Tetragonal TaMnNi6 from first principles

The starting structure is a guess, made by putting other elements into another crystal's structure, and relaxing or resizing it with learned potentials.

PBEsol: plane-wave DFT (VASP), gave the structure
HSE06: hybrid DFT (our DFT code), at the PBEsol geometry

Computing times, on virtual CPUs of a shared AMD EPYC server
Method | k-points | One run
PBEsol (VASP) | 8×8×11 | not given
TM (VASP) | 8×8×11 | not given
r2SCAN (our DFT code) | 8×8×11 | 83 s on 1 CPU
HSE06 (our DFT code) | 7×7×9 | 53 s on 12 CPUs
PBEsol+DMFT (w2dynamics) | 12×8×8 | not given
One run is the wall time to compute the 8-atom cell from scratch, at fixed geometry with those k-points, plus any analysis of its bands, orbitals and charges, which differs between methods. DMFT's k-points and times are for primitive cells, which can have fewer atoms, and one run covers its bands and all the iterations of its loop.

The formation energy's elemental references include antiferromagnetic fcc Mn. The anisotropy is the energy with the spins across an axis, as a mean over such directions, less that with them along it. Here that axis is the crystal's main axis of symmetry. It is the spin-orbit part alone, with no dipolar or shape energy, for a perfectly ordered crystal at 0 K, from the magnetic force theorem on a finer k-mesh than the one listed (in the first method, 13×13×18). In tests on 17 metals, PBEsol gave the measured sign for 16, but came within a factor of two for only 10. HSE06 tends to make a metal's bands too wide and its moments too large, so a GGA is often nearer to measurement. Bulk TaMnNi6 was computed with parallel spins. At its relaxed geometry under PBEsol, the lower of two antiparallel starts ends about 70 meV per magnetic atom higher, and no other order was tried.

The crystal is tetragonal (P4/mmm). Its primitive cell in extended XYZ format, in Å:
8
Lattice="5.0598 0 0 0 5.0598 0 0 0 3.5604" pbc="T T T"
Mn 2.53 2.53 0
Ni 0 2.53 0
Ni 2.53 0 0
Ni 1.281 1.281 1.78
Ni 3.779 3.779 1.78
Ni 3.779 1.281 1.78
Ni 1.281 3.779 1.78
Ta 0 0 0

Formation energy (eV/atom): PBEsol gives −0.244
Spin moment per atom (μB): PBEsol gives 0.54, HSE06 gives 0.67
Volume per atom (Å³): PBEsol gives 11.39
Magnetocrystalline anisotropy (positive for an easy axis), in meV/atom: PBEsol gives 0.004

It has no band gap in PBEsol, and the states at the Fermi level are mainly Ni d. It has none in HSE06 either. Dynamical mean-field theory (PBEsol+DMFT in w2dynamics; U = 6 eV and J = 0.76 eV on Mn d; U = 8.5 eV and J = 0.93 eV on Ni d) describes the paramagnet at 600 K. Such results depend on U and J. The paramagnet is a metal whose carriers scatter off the localised d electrons of Mn, so no mass enhancement is given. It has unscreened d moments of up to 3.6 μB.

At 0 K, PBEsol in our DFT code finds no imaginary vibration at the zone centre.